Relaxed structures from a DFT study of adsorbed atomic O on the (100) surface of Cu (Fm-3m); unreconstructed, with the step along [011], on the vicinal (9 -1 1) surface with terraces 11.4 Å wide, one O per 7.6 Å of step

They can include metastable forms, forms that only their symmetry keeps from distorting, and reference structures, such as a clean host or a free molecule. Many lattices were held, and may come from another functional.

A slab (81 Cu and 1 O atoms), relaxed in PBEsol with the first 39 atoms held:
82
Lattice="7.5721 0 0 3.786 11.4974 0 0 0 24.2" pbc="T T F"
Cu 1.262 2.078 5.507
Cu 3.786 2.078 5.507
Cu 6.31 2.078 5.507
Cu 3.786 4.571 5.898
Cu 6.31 4.571 5.898
Cu 8.834 4.571 5.898
Cu 3.786 7.065 6.29
Cu 6.31 7.065 6.29
Cu 8.834 7.065 6.29
Cu 3.786 9.558 6.682
Cu 6.31 9.558 6.682
Cu 8.834 9.558 6.682
Cu 2.524 0.554 7.074
Cu 5.048 0.554 7.074
Cu 7.572 0.554 7.074
Cu 2.524 3.048 7.466
Cu 5.048 3.048 7.466
Cu 7.572 3.048 7.466
Cu 2.524 5.541 7.857
Cu 5.048 5.541 7.857
Cu 7.572 5.541 7.857
Cu 5.048 8.034 8.249
Cu 7.572 8.034 8.249
Cu 10.096 8.034 8.249
Cu 5.048 10.528 8.641
Cu 7.572 10.528 8.641
Cu 10.096 10.528 8.641
Cu 1.262 1.524 9.033
Cu 3.786 1.524 9.033
Cu 6.31 1.524 9.033
Cu 3.786 4.017 9.425
Cu 6.31 4.017 9.425
Cu 8.834 4.017 9.425
Cu 3.786 6.511 9.816
Cu 6.31 6.511 9.816
Cu 8.834 6.511 9.816
Cu 3.786 9.004 10.208
Cu 6.31 9.004 10.208
Cu 8.834 9.004 10.208
Cu 5.048 0.007 10.621
Cu 3.786 11.496 10.606
Cu 6.31 11.496 10.606
Cu 2.53 2.476 10.994
Cu 5.048 2.485 11.006
Cu 7.566 2.476 10.994
Cu 2.531 4.987 11.376
Cu 5.048 4.978 11.387
Cu 7.565 4.987 11.376
Cu 2.524 7.481 11.777
Cu 5.048 7.463 11.784
Cu 7.572 7.481 11.777
Cu 5.048 9.977 12.172
Cu 7.574 9.982 12.177
Cu 10.094 9.982 12.177
Cu 1.262 0.956 12.594
Cu 3.773 0.957 12.607
Cu 6.323 0.957 12.607
Cu 1.262 3.467 12.885
Cu 3.777 3.453 12.959
Cu 6.319 3.453 12.959
Cu 8.834 5.938 13.337
Cu 3.771 5.932 13.352
Cu 6.325 5.932 13.352
Cu 3.791 8.444 13.716
Cu 6.305 8.444 13.716
Cu 8.834 8.455 13.715
Cu 3.783 10.96 14.18
Cu 6.313 10.96 14.18
Cu 8.834 10.98 14.197
Cu 2.546 1.929 14.548
Cu 7.55 1.929 14.548
Cu 5.048 1.956 14.483
Cu 2.546 4.449 14.934
Cu 5.048 4.44 14.851
Cu 7.55 4.449 14.934
Cu 2.527 6.927 15.234
Cu 5.048 6.902 15.245
Cu 7.569 6.927 15.234
O 1.262 3.077 15.503
Cu 5.048 9.359 15.585
Cu 7.573 9.369 15.591
Cu 10.095 9.369 15.591

A slab (81 Cu and 1 O atoms), relaxed in PBEsol with the first 39 atoms held:
82
Lattice="7.5721 0 0 3.786 11.4974 0 0 0 24.2" pbc="T T F"
Cu 1.262 2.078 5.507
Cu 3.786 2.078 5.507
Cu 6.31 2.078 5.507
Cu 3.786 4.571 5.898
Cu 6.31 4.571 5.898
Cu 8.834 4.571 5.898
Cu 3.786 7.065 6.29
Cu 6.31 7.065 6.29
Cu 8.834 7.065 6.29
Cu 3.786 9.558 6.682
Cu 6.31 9.558 6.682
Cu 8.834 9.558 6.682
Cu 2.524 0.554 7.074
Cu 5.048 0.554 7.074
Cu 7.572 0.554 7.074
Cu 2.524 3.048 7.466
Cu 5.048 3.048 7.466
Cu 7.572 3.048 7.466
Cu 2.524 5.541 7.857
Cu 5.048 5.541 7.857
Cu 7.572 5.541 7.857
Cu 5.048 8.034 8.249
Cu 7.572 8.034 8.249
Cu 10.096 8.034 8.249
Cu 5.048 10.528 8.641
Cu 7.572 10.528 8.641
Cu 10.096 10.528 8.641
Cu 1.262 1.524 9.033
Cu 3.786 1.524 9.033
Cu 6.31 1.524 9.033
Cu 3.786 4.017 9.425
Cu 6.31 4.017 9.425
Cu 8.834 4.017 9.425
Cu 3.786 6.511 9.816
Cu 6.31 6.511 9.816
Cu 8.834 6.511 9.816
Cu 3.786 9.004 10.208
Cu 6.31 9.004 10.208
Cu 8.834 9.004 10.208
Cu 0 0 10.609
Cu 6.306 11.495 10.602
Cu 8.838 11.495 10.602
Cu 2.518 2.492 10.996
Cu 5.054 2.492 10.996
Cu 7.572 2.482 11.002
Cu 2.524 4.984 11.378
Cu 5.048 4.984 11.378
Cu 7.572 4.966 11.385
Cu 2.522 7.487 11.771
Cu 5.05 7.487 11.771
Cu 7.572 7.488 11.772
Cu 5.059 9.989 12.194
Cu 7.572 9.994 12.191
Cu 10.085 9.989 12.194
Cu 3.786 0.975 12.525
Cu 1.269 0.949 12.591
Cu 6.303 0.949 12.591
Cu 1.276 3.442 12.963
Cu 6.296 3.442 12.963
Cu 3.786 3.458 12.953
Cu 6.315 5.949 13.32
Cu 8.829 5.949 13.32
Cu 3.786 5.962 13.324
Cu 3.786 8.443 13.715
Cu 6.309 8.454 13.724
Cu 8.835 8.454 13.724
Cu 3.786 10.952 14.186
Cu 6.292 10.964 14.236
Cu 8.852 10.964 14.236
Cu 7.572 1.95 14.471
Cu 2.493 1.994 14.56
Cu 5.079 1.994 14.56
Cu 7.572 4.413 14.85
Cu 2.52 4.461 14.846
Cu 5.053 4.461 14.846
O 3.786 0.696 15.199
Cu 2.522 6.905 15.239
Cu 5.05 6.905 15.239
Cu 7.572 6.872 15.235
Cu 5.032 9.33 15.608
Cu 7.572 9.275 15.63
Cu 10.112 9.33 15.608

A slab (81 Cu and 1 O atoms), relaxed in PBEsol with the first 39 atoms held:
82
Lattice="7.5721 0 0 3.786 11.4974 0 0 0 24.2" pbc="T T F"
Cu 1.262 2.078 5.507
Cu 3.786 2.078 5.507
Cu 6.31 2.078 5.507
Cu 3.786 4.571 5.898
Cu 6.31 4.571 5.898
Cu 8.834 4.571 5.898
Cu 3.786 7.065 6.29
Cu 6.31 7.065 6.29
Cu 8.834 7.065 6.29
Cu 3.786 9.558 6.682
Cu 6.31 9.558 6.682
Cu 8.834 9.558 6.682
Cu 2.524 0.554 7.074
Cu 5.048 0.554 7.074
Cu 7.572 0.554 7.074
Cu 2.524 3.048 7.466
Cu 5.048 3.048 7.466
Cu 7.572 3.048 7.466
Cu 2.524 5.541 7.857
Cu 5.048 5.541 7.857
Cu 7.572 5.541 7.857
Cu 5.048 8.034 8.249
Cu 7.572 8.034 8.249
Cu 10.096 8.034 8.249
Cu 5.048 10.528 8.641
Cu 7.572 10.528 8.641
Cu 10.096 10.528 8.641
Cu 1.262 1.524 9.033
Cu 3.786 1.524 9.033
Cu 6.31 1.524 9.033
Cu 3.786 4.017 9.425
Cu 6.31 4.017 9.425
Cu 8.834 4.017 9.425
Cu 3.786 6.511 9.816
Cu 6.31 6.511 9.816
Cu 8.834 6.511 9.816
Cu 3.786 9.004 10.208
Cu 6.31 9.004 10.208
Cu 8.834 9.004 10.208
Cu 2.526 0.002 10.605
Cu 5.046 0.002 10.605
Cu 7.572 0.003 10.607
Cu 2.523 2.482 11.002
Cu 5.049 2.482 11.002
Cu 7.572 2.486 10.998
Cu 2.523 4.975 11.385
Cu 5.049 4.975 11.385
Cu 7.572 4.985 11.397
Cu 2.518 7.47 11.764
Cu 5.054 7.47 11.764
Cu 7.572 7.477 11.782
Cu 5.055 9.987 12.174
Cu 7.572 9.978 12.178
Cu 10.089 9.987 12.174
Cu 3.786 0.936 12.595
Cu 1.261 0.951 12.591
Cu 6.311 0.951 12.591
Cu 3.786 3.444 12.954
Cu 1.257 3.452 12.958
Cu 6.315 3.452 12.958
Cu 3.786 5.953 13.341
Cu 6.293 5.957 13.361
Cu 8.851 5.957 13.361
Cu 3.786 8.453 13.647
Cu 6.296 8.445 13.713
Cu 8.848 8.445 13.713
Cu 3.786 10.968 14.185
Cu 6.289 10.967 14.204
Cu 8.855 10.967 14.204
Cu 2.526 1.951 14.493
Cu 5.046 1.951 14.493
Cu 7.572 1.962 14.496
Cu 2.523 4.422 14.85
Cu 5.049 4.422 14.85
Cu 7.572 4.449 14.869
Cu 7.572 6.929 15.228
Cu 2.512 6.872 15.316
Cu 5.06 6.872 15.316
Cu 5.08 9.362 15.619
Cu 7.572 9.394 15.558
Cu 10.064 9.362 15.619
O 3.786 8.058 16.285

A slab (81 Cu and 1 O atoms), relaxed in PBEsol with the first 39 atoms held:
82
Lattice="7.5721 0 0 3.786 11.4974 0 0 0 24.2" pbc="T T F"
Cu 1.262 2.078 5.507
Cu 3.786 2.078 5.507
Cu 6.31 2.078 5.507
Cu 3.786 4.571 5.898
Cu 6.31 4.571 5.898
Cu 8.834 4.571 5.898
Cu 3.786 7.065 6.29
Cu 6.31 7.065 6.29
Cu 8.834 7.065 6.29
Cu 3.786 9.558 6.682
Cu 6.31 9.558 6.682
Cu 8.834 9.558 6.682
Cu 2.524 0.554 7.074
Cu 5.048 0.554 7.074
Cu 7.572 0.554 7.074
Cu 2.524 3.048 7.466
Cu 5.048 3.048 7.466
Cu 7.572 3.048 7.466
Cu 2.524 5.541 7.857
Cu 5.048 5.541 7.857
Cu 7.572 5.541 7.857
Cu 5.048 8.034 8.249
Cu 7.572 8.034 8.249
Cu 10.096 8.034 8.249
Cu 5.048 10.528 8.641
Cu 7.572 10.528 8.641
Cu 10.096 10.528 8.641
Cu 1.262 1.524 9.033
Cu 3.786 1.524 9.033
Cu 6.31 1.524 9.033
Cu 3.786 4.017 9.425
Cu 6.31 4.017 9.425
Cu 8.834 4.017 9.425
Cu 3.786 6.511 9.816
Cu 6.31 6.511 9.816
Cu 8.834 6.511 9.816
Cu 3.786 9.004 10.208
Cu 6.31 9.004 10.208
Cu 8.834 9.004 10.208
Cu 2.526 0.001 10.605
Cu 5.048 0.006 10.602
Cu 7.57 0.001 10.605
Cu 2.524 2.483 11.002
Cu 5.048 2.492 10.996
Cu 7.572 2.483 11.002
Cu 2.525 4.987 11.379
Cu 5.048 4.982 11.376
Cu 7.571 4.987 11.379
Cu 2.521 7.491 11.774
Cu 5.048 7.48 11.773
Cu 7.575 7.491 11.774
Cu 5.048 9.967 12.162
Cu 7.586 9.993 12.196
Cu 10.082 9.993 12.196
Cu 1.262 0.949 12.581
Cu 3.8 0.95 12.595
Cu 6.296 0.95 12.595
Cu 1.262 3.465 12.948
Cu 3.781 3.466 12.949
Cu 6.315 3.466 12.949
Cu 3.79 5.955 13.327
Cu 6.306 5.955 13.327
Cu 8.834 5.952 13.336
Cu 3.776 8.445 13.72
Cu 6.32 8.445 13.72
Cu 8.834 8.454 13.728
Cu 3.81 10.96 14.151
Cu 6.286 10.96 14.151
Cu 8.834 11.066 14.306
Cu 2.52 1.955 14.474
Cu 5.048 2.029 14.491
Cu 7.577 1.955 14.474
Cu 2.523 4.432 14.857
Cu 7.573 4.432 14.857
Cu 5.048 4.469 14.856
Cu 2.535 6.902 15.232
Cu 5.048 6.926 15.247
Cu 7.561 6.902 15.232
Cu 5.048 9.335 15.58
Cu 7.487 9.344 15.666
Cu 10.181 9.344 15.666
O 8.834 10.5 16.168
